Relaxed point defects in CuHf3N2 (P63/mmc)

Each is one defect in a periodic cell, named by the atoms that it adds and removes. Nearby atoms may have rearranged, and its site needn't be the most stable one. Unless it was free, the lattice is the bulk crystal's, which may come from another functional.

One N vacancy (Cu18Hf54N35), relaxed in r2SCAN:
107
Lattice="-9.6541 0 0 4.8271 -8.3607 0 0 0 18.4125" pbc="T T T"
Hf -1.641 -8.34 0.006
Hf -3.203 -5.583 0.011
Hf 0.019 -5.574 0.007
Hf 3.184 -5.552 0.012
Hf -8.033 -2.799 0.007
Hf -4.811 -2.787 0.01
Hf -1.643 -2.765 0.006
Hf -9.637 -0.005 0.011
Hf -3.208 -0.011 0.01
N -3.189 -7.446 1.31
N -0.007 -7.39 1.313
N 3.185 -7.444 1.318
N -1.639 -4.656 1.317
N 1.633 -4.656 1.313
N -4.831 -4.606 1.318
N -6.473 -1.869 1.313
N -3.189 -1.872 1.31
N -0.003 -1.823 1.317
Hf -4.828 -0.926 2.439
Hf -4.828 -6.5 2.451
Hf -0.003 -3.712 2.455
Hf -1.617 -6.503 2.687
Hf 1.607 -6.495 2.681
Hf -6.441 -3.714 2.681
Hf -3.224 -3.703 2.677
Hf -8.047 -0.918 2.687
Hf -1.62 -0.926 2.677
Cu -4.845 -8.072 4.613
Cu -6.195 -5.71 4.612
Cu -3.475 -5.699 4.613
Cu -0.007 -5.307 4.607
Cu -1.391 -2.91 4.604
Cu 1.377 -2.91 4.607
Cu -4.826 -2.507 4.602
Cu -6.191 -0.139 4.602
Cu -3.458 -0.137 4.602
Hf -1.634 -6.5 6.532
Hf 1.607 -6.495 6.525
Hf -6.442 -3.714 6.525
Hf -3.235 -3.715 6.542
Hf -8.058 -0.905 6.532
Hf -1.616 -0.911 6.542
Hf -0.014 -3.705 6.75
Hf -4.832 -6.497 6.81
Hf -4.836 -0.921 6.77
N -3.175 -7.454 7.891
N 3.152 -7.452 7.862
N -0.01 -7.399 7.894
N -1.649 -4.654 7.894
N -4.84 -4.574 7.862
N 1.619 -4.648 7.897
N -6.468 -1.862 7.894
N -3.203 -1.864 7.905
N -0.01 -1.815 7.894
Hf 1.635 -8.353 9.216
Hf -1.661 -8.328 9.223
Hf -3.203 -5.569 9.184
Hf 0.002 -5.583 9.206
Hf 3.173 -5.545 9.169
Hf -8.034 -2.78 9.206
Hf -4.818 -2.809 9.216
Hf -1.651 -2.76 9.211
Hf 0.006 -0.011 9.184
N -1.614 -6.52 10.512
N 1.582 -6.467 10.495
N -6.478 -3.707 10.495
N -3.206 -3.667 10.512
N 0.017 -3.723 10.509
N -1.643 -0.96 10.512
N -8.031 -0.912 10.512
N -4.805 -0.939 10.502
Hf 0.013 -7.432 11.712
Hf 3.202 -7.437 11.7
Hf -1.629 -4.655 11.69
Hf -4.828 -4.624 11.7
Hf -6.427 -1.865 11.712
Hf 0.001 -1.832 11.69
Hf 1.648 -4.665 11.926
Hf -3.158 -7.464 12.025
Hf -3.222 -1.853 11.994
Cu 1.631 -7.906 13.809
Cu -5.987 -5.83 13.809
Cu -0.362 -5.773 13.805
Cu -3.229 -5.161 13.822
Cu -5.208 -3.029 13.809
Cu -1.297 -2.965 13.802
Cu -8.052 -2.37 13.805
Cu -6.057 -0.217 13.815
Cu -0.361 -0.193 13.822
Hf -3.222 -7.427 15.632
Hf 1.629 -4.654 15.583
Hf -3.216 -1.856 15.633
Hf 0.004 -7.424 15.909
Hf 3.215 -7.433 15.945
Hf -4.825 -4.638 15.945
Hf -1.608 -4.642 15.91
Hf -6.439 -1.861 15.909
Hf 0 -1.856 15.91
N -4.796 -6.518 17.123
N -1.63 -6.517 17.124
N 1.605 -6.463 17.123
N -6.47 -3.729 17.123
N -3.214 -3.681 17.123
N 0.027 -3.729 17.106
N -8.041 -0.9 17.124
N -4.805 -0.939 17.108
N -1.635 -0.946 17.123
